Relaxed structures from a DFT study of a free-standing (011) film of 8 cation layers cut from polar orthorhombic (Pca21) ZrO2; polar axis c, with 5 H2O taken up on each face per 38 Å² cell

They can include metastable forms, forms that only their symmetry keeps from distorting, and reference structures, such as a clean host or a free molecule. Many lattices were held, and may come from another functional. Learned potentials proposed many of the starting structures, and made any amorphous part.

A film (20 H, 42 O and 16 Zr atoms), relaxed in r2SCAN+rVV10:
78
Lattice="5.2732 0 0 0 7.1749 0 0 0 35.1" pbc="T T F"
H 0.863 5.024 6.983
O 0.538 5.339 7.828
H 0.45 4.529 8.456
H 2.398 1.445 8.735
O 2.769 2.344 8.798
H 1.359 6.367 8.771
H 4.503 6.147 8.985
H 1.97 2.85 9.056
H 4.775 2.975 9.078
O 0.231 3.469 9.481
O 1.672 7.019 9.456
H 2.652 6.802 9.631
O 4.18 6.512 9.821
H 3.517 1.887 10.329
H 3.659 5.084 10.768
O 4.064 1.719 11.135
Zr 0.276 0.014 11.299
O 1.413 1.709 11.392
O 3.622 4.477 11.54
Zr 0.248 3.406 11.612
O 1.026 5.29 11.615
O 4.12 6.945 12.841
Zr 2.855 1.647 13.001
O 1.466 0.021 13.199
Zr 2.547 5.396 13.189
O 4.555 2.816 13.348
O 1.781 3.404 13.353
O 3.887 5.113 14.745
Zr 5.167 7.041 14.838
O 1.263 5.375 14.941
O 3.388 1.054 14.968
Zr 0.212 3.543 15.072
O 0.812 1.558 15.406
O 4.18 3.317 16.61
O 1.563 3.566 16.739
Zr 2.871 5.211 16.706
Zr 2.566 1.704 16.79
O 4.612 6.497 16.76
O 1.951 6.916 17.201
O 3.854 1.521 18.398
O 1.227 1.761 18.532
Zr 5.184 3.395 18.581
O 3.445 4.696 18.61
Zr 0.192 7.107 18.562
O 0.824 5.138 18.967
O 4.132 6.891 20.147
Zr 2.831 1.607 20.337
O 4.582 2.854 20.445
Zr 2.531 5.307 20.404
O 1.474 7.15 20.355
O 1.906 3.338 20.745
O 3.919 5.117 21.958
Zr 5.18 6.987 22.007
O 3.422 1.019 22.22
O 1.261 5.357 22.178
Zr 0.188 3.487 22.305
O 0.829 1.497 22.6
O 4.023 3.24 23.701
O 1.513 3.541 23.92
Zr 2.889 5.031 23.855
Zr 2.531 1.761 24.033
O 4.675 6.413 24.034
O 2.001 6.854 24.363
H 1.038 6.691 24.486
H 4.451 7.157 24.661
O 3.918 1.315 25.518
H 0.226 1.835 25.704
O 1.212 1.788 25.859
O 3.037 4.823 25.92
H 3.777 0.746 26.302
H 3.143 3.933 26.273
H 1.33 0.985 26.435
H 1.68 5.986 26.842
H 3.756 5.859 26.944
O 1.401 6.75 27.377
H 0.456 6.608 27.613
O 4.064 6.592 27.551
H 3.297 6.749 28.117

A film (20 H, 42 O and 16 Zr atoms), relaxed in r2SCAN+rVV10:
78
Lattice="5.2732 0 0 0 7.1749 0 0 0 35.2" pbc="T T F"
H 5.137 5.115 7.022
O 0.074 5.416 7.908
H 0.176 4.59 8.513
O 2.756 2.214 8.906
H 1.169 6.516 8.855
H 2.249 1.369 8.983
H 4.317 6.146 8.995
H 2.051 2.86 9.108
H 4.912 2.872 9.151
O 0.244 3.514 9.548
O 1.466 7.103 9.572
H 3.005 6.754 9.758
O 3.979 6.479 9.867
H 3.54 1.898 10.356
H 3.547 4.984 10.836
O 4.097 1.716 11.165
Zr 0.313 0.063 11.354
O 1.439 1.762 11.464
O 3.578 4.428 11.634
Zr 0.246 3.425 11.683
O 0.992 5.307 11.691
O 4.073 6.949 12.884
Zr 2.861 1.67 13.048
O 1.42 0.059 13.239
Zr 2.517 5.423 13.264
O 4.56 2.803 13.415
O 1.769 3.421 13.449
O 3.872 5.122 14.801
Zr 5.128 7.062 14.888
O 3.345 1.057 15.023
O 1.246 5.412 15.005
Zr 0.198 3.562 15.14
O 0.772 1.564 15.494
O 4.155 3.331 16.671
O 1.542 3.585 16.796
Zr 2.852 5.229 16.77
O 4.59 6.51 16.818
Zr 2.54 1.717 16.852
O 1.935 6.929 17.283
O 3.829 1.537 18.459
O 1.203 1.781 18.594
Zr 5.152 3.409 18.646
Zr 0.166 7.126 18.623
O 3.412 4.705 18.674
O 0.789 5.154 19.033
O 4.097 6.905 20.205
Zr 2.801 1.623 20.397
O 1.438 7.169 20.418
O 4.553 2.864 20.509
Zr 2.494 5.324 20.467
O 1.875 3.353 20.811
O 3.886 5.131 22.02
Zr 5.142 7.002 22.067
O 1.227 5.374 22.239
O 3.384 1.029 22.281
Zr 0.156 3.502 22.369
O 0.791 1.51 22.667
O 3.987 3.25 23.761
Zr 2.859 5.043 23.92
O 1.478 3.557 23.984
Zr 2.492 1.773 24.096
O 4.642 6.429 24.095
O 1.968 6.864 24.431
H 1.004 6.7 24.546
H 4.417 7.172 24.723
O 3.876 1.331 25.583
H 0.181 1.842 25.764
O 1.167 1.797 25.917
O 3.019 4.83 25.982
H 3.147 3.94 26.329
H 3.736 0.76 26.366
H 1.287 0.995 26.494
H 1.637 5.992 26.908
H 3.72 5.873 27.005
O 1.36 6.758 27.442
O 4.023 6.608 27.613
H 0.414 6.619 27.678
H 3.254 6.761 28.178

A film (20 H, 42 O and 16 Zr atoms), relaxed in r2SCAN+rVV10:
78
Lattice="5.2732 0 0 0 7.1749 0 0 0 35.2" pbc="T T F"
H 0.845 5.049 6.997
O 0.515 5.364 7.841
H 0.428 4.554 8.469
H 2.376 1.469 8.749
O 2.747 2.367 8.812
H 1.335 6.391 8.785
H 4.479 6.169 9
H 1.949 2.874 9.071
H 4.755 3 9.091
O 0.209 3.495 9.495
O 1.649 7.043 9.47
H 2.628 6.826 9.646
O 4.155 6.535 9.836
H 3.495 1.912 10.341
H 3.633 5.107 10.784
O 4.04 1.744 11.148
Zr 0.251 0.039 11.313
O 1.389 1.734 11.403
Zr 0.224 3.431 11.627
O 3.596 4.501 11.556
O 1.001 5.315 11.63
O 4.092 6.97 12.855
Zr 2.828 1.672 13.012
O 1.438 0.048 13.213
Zr 2.519 5.422 13.205
O 4.529 2.839 13.361
O 1.754 3.429 13.367
O 3.857 5.138 14.76
Zr 5.136 7.067 14.852
O 3.359 1.08 14.981
O 1.233 5.401 14.954
Zr 0.182 3.568 15.086
O 0.783 1.582 15.422
O 4.151 3.341 16.624
Zr 2.841 5.236 16.725
Zr 2.54 1.73 16.803
O 1.535 3.591 16.751
O 4.583 6.521 16.776
O 1.923 6.943 17.216
O 3.829 1.544 18.411
O 1.203 1.788 18.547
Zr 5.155 3.422 18.594
O 3.414 4.716 18.627
Zr 0.168 7.133 18.575
O 0.797 5.163 18.98
O 4.102 6.91 20.16
Zr 2.804 1.632 20.343
O 1.445 0.003 20.368
Zr 2.499 5.33 20.43
O 4.555 2.88 20.46
O 1.878 3.358 20.764
O 3.882 5.137 21.989
Zr 5.15 7.011 22.014
O 3.389 1.045 22.231
O 1.215 5.377 22.173
Zr 0.163 3.515 22.317
O 0.803 1.525 22.614
O 4.001 3.232 23.717
Zr 2.894 5.048 23.91
Zr 2.491 1.785 24.027
O 1.484 3.571 23.953
O 4.662 6.446 24.032
H 0.985 6.7 24.44
O 1.953 6.873 24.359
H 4.41 7.15 24.696
O 3.853 1.258 25.553
H 0.102 1.675 25.758
O 1.102 1.776 25.887
O 3.175 4.902 25.91
H 3.468 0.765 26.298
H 4.03 4.602 26.299
H 1.368 1.042 26.481
H 0.798 3.614 26.627
H 2.64 6.04 26.758
O 0.29 4.327 27.048
H 0.878 5.093 27.035
O 2.201 6.813 27.276
H 2.422 6.687 28.203

A film (20 H, 42 O and 16 Zr atoms), relaxed in r2SCAN+rVV10:
78
Lattice="5.2732 0 0 0 7.1749 0 0 0 34.8" pbc="T T F"
H 4.385 5.307 7.018
O 5.016 5.441 7.727
H 3.216 1.996 7.985
H 4.508 5.892 8.511
O 2.621 2.101 8.732
H 0.118 4.156 8.694
H 1.137 6.531 8.658
H 2.136 1.212 8.875
H 1.213 3.044 9.021
O 0.359 3.43 9.326
O 1.429 7.122 9.364
H 3.122 6.73 9.704
O 4.05 6.426 9.81
H 3.55 1.922 10.205
H 3.644 5.097 10.732
O 4.069 1.749 11.026
Zr 0.253 0.039 11.147
O 1.399 1.77 11.269
O 3.591 4.444 11.477
O 0.968 5.299 11.536
Zr 0.223 3.413 11.602
O 4.046 6.964 12.74
Zr 2.818 1.651 12.883
O 1.394 0.065 13.074
Zr 2.496 5.432 13.094
O 4.521 2.795 13.29
O 1.726 3.419 13.274
O 3.847 5.123 14.642
Zr 5.104 7.071 14.725
O 1.225 5.416 14.843
O 3.313 1.056 14.872
Zr 0.17 3.571 15.005
O 0.747 1.571 15.34
O 4.128 3.335 16.523
O 1.518 3.593 16.644
Zr 2.829 5.237 16.611
Zr 2.514 1.72 16.699
O 4.568 6.513 16.66
O 1.91 6.932 17.132
O 3.802 1.54 18.309
O 1.175 1.785 18.437
Zr 5.127 3.412 18.503
O 3.391 4.713 18.519
Zr 0.142 7.129 18.466
O 0.766 5.157 18.884
O 4.078 6.91 20.053
Zr 2.781 1.625 20.249
O 1.418 0.001 20.26
Zr 2.475 5.332 20.31
O 4.534 2.863 20.364
O 1.857 3.357 20.655
O 3.874 5.132 21.862
Zr 5.127 7.009 21.913
O 3.36 1.02 22.135
O 1.216 5.382 22.079
Zr 0.154 3.51 22.219
O 0.782 1.518 22.516
O 3.969 3.234 23.583
O 1.469 3.576 23.85
Zr 2.869 5.055 23.755
Zr 2.47 1.773 23.948
O 4.629 6.42 23.922
O 1.925 6.857 24.296
H 0.96 6.678 24.381
H 4.375 7.136 24.583
O 3.874 1.246 25.399
H 0.085 1.56 25.596
O 1.073 1.751 25.779
O 3.156 4.823 25.797
H 4.001 4.463 26.105
H 3.522 0.786 26.208
H 1.013 2.632 26.226
H 1.682 4.476 26.525
O 0.776 4.209 26.833
H 2.813 6.236 26.825
H 1.87 0.271 27.028
O 2.687 7.048 27.362
H 0.777 4.368 27.782

A film (20 H, 42 O and 16 Zr atoms), relaxed in r2SCAN+rVV10:
78
Lattice="5.2732 0 0 0 7.1749 0 0 0 35" pbc="T T F"
H 0.642 5.63 7.024
O 0.349 5.604 7.937
H 0.925 6.261 8.507
H 0.284 4.262 8.905
O 3.005 2.296 9.028
H 4.304 6.197 8.996
H 2.226 2.85 9.181
H 4.58 3.057 9.154
H 1.722 0.79 9.255
O 0.149 3.464 9.476
O 1.465 7.083 9.575
H 2.999 6.698 9.791
H 3.28 2.012 9.949
O 3.968 6.414 9.887
H 3.548 4.961 10.883
O 4.181 1.678 11.289
Zr 0.281 0.1 11.421
O 1.479 1.793 11.428
O 3.559 4.397 11.675
O 0.961 5.284 11.689
Zr 0.225 3.376 11.809
O 4.049 6.9 12.942
Zr 2.899 1.651 13.01
O 1.4 0.079 13.248
Zr 2.482 5.405 13.3
O 4.51 2.866 13.512
O 1.729 3.396 13.472
O 3.823 5.125 14.871
Zr 5.097 7.064 14.945
O 3.331 1.066 15.048
O 1.21 5.413 15.029
Zr 0.178 3.567 15.217
O 0.747 1.563 15.553
O 4.149 3.335 16.744
O 1.544 3.584 16.842
Zr 2.834 5.228 16.832
Zr 2.532 1.71 16.881
O 4.569 6.52 16.87
O 1.915 6.932 17.321
O 3.811 1.536 18.51
O 1.19 1.782 18.639
Zr 5.143 3.407 18.718
O 3.409 4.714 18.734
Zr 0.152 7.133 18.67
O 0.785 5.16 19.07
O 4.084 6.909 20.257
Zr 2.785 1.623 20.443
Zr 2.479 5.331 20.515
O 1.421 7.174 20.465
O 4.536 2.857 20.571
O 1.853 3.355 20.847
O 3.876 5.128 22.066
Zr 5.127 7.008 22.117
O 3.359 1.018 22.337
O 1.217 5.379 22.282
Zr 0.154 3.507 22.425
O 0.781 1.516 22.721
O 3.97 3.232 23.788
Zr 2.869 5.053 23.958
Zr 2.471 1.768 24.15
O 1.47 3.572 24.053
O 4.627 6.417 24.126
O 1.923 6.854 24.5
H 0.958 6.675 24.585
H 4.373 7.132 24.789
O 3.871 1.242 25.605
H 0.082 1.556 25.8
O 1.071 1.747 25.981
O 3.152 4.82 25.999
H 3.998 4.46 26.307
H 3.518 0.782 26.412
H 1.01 2.63 26.425
H 1.674 4.475 26.721
O 0.766 4.21 27.027
H 2.807 6.231 27.024
H 1.863 0.266 27.227
O 2.679 7.042 27.563
H 0.765 4.372 27.976

A film (20 H, 42 O and 16 Zr atoms), relaxed in r2SCAN+rVV10:
78
Lattice="5.2732 0 0 0 7.1749 0 0 0 34.1" pbc="T T F"
H 2.925 1.869 7.011
O 3.74 4.569 7.311
H 3.014 4.049 7.68
O 2.494 2.019 7.858
H 3.832 5.357 7.921
H 4.982 3.88 8.023
H 2.047 1.134 8.11
H 1.191 6.331 8.128
H 1.072 2.986 8.222
O 0.435 3.591 8.658
O 1.444 7.054 8.712
O 4.069 6.425 9.144
H 3.158 6.781 9.069
H 3.538 1.891 9.496
H 3.677 5.147 10.08
O 4.072 1.763 10.303
Zr 0.252 0.038 10.463
O 1.407 1.774 10.558
O 3.596 4.452 10.792
Zr 0.235 3.421 10.908
O 0.962 5.308 10.891
O 4.044 6.975 12.052
Zr 2.82 1.658 12.189
O 1.397 0.086 12.396
Zr 2.498 5.443 12.413
O 4.538 2.78 12.589
O 1.737 3.418 12.586
O 3.855 5.123 13.952
Zr 5.107 7.08 14.037
O 3.316 1.067 14.183
O 1.23 5.421 14.154
Zr 0.174 3.573 14.313
O 0.747 1.576 14.664
O 4.134 3.342 15.835
Zr 2.835 5.242 15.923
Zr 2.521 1.727 16.01
O 1.524 3.599 15.952
O 4.574 6.518 15.97
O 1.918 6.938 16.444
O 3.81 1.546 17.619
O 1.183 1.792 17.749
Zr 5.134 3.418 17.813
O 3.396 4.717 17.83
Zr 0.15 7.135 17.776
O 0.772 5.164 18.194
O 4.085 6.916 19.362
O 1.425 0.007 19.57
Zr 2.789 1.631 19.558
Zr 2.482 5.338 19.62
O 4.542 2.868 19.674
O 1.864 3.363 19.966
O 3.881 5.138 21.171
Zr 5.134 7.015 21.222
O 3.366 1.026 21.445
O 1.223 5.389 21.389
Zr 0.16 3.517 21.529
O 0.788 1.525 21.826
O 3.975 3.241 22.891
Zr 2.876 5.062 23.064
O 1.475 3.583 23.16
O 4.636 6.426 23.231
Zr 2.477 1.779 23.257
O 1.931 6.864 23.606
H 0.967 6.685 23.69
H 4.382 7.143 23.891
O 3.882 1.253 24.707
H 0.093 1.567 24.906
O 1.081 1.757 25.089
O 3.165 4.829 25.105
H 4.011 4.469 25.412
H 3.531 0.792 25.515
H 1.021 2.64 25.535
H 1.692 4.483 25.832
O 0.785 4.217 26.14
H 2.825 6.242 26.132
H 1.88 0.276 26.337
O 2.699 7.054 26.669
H 0.785 4.375 27.089
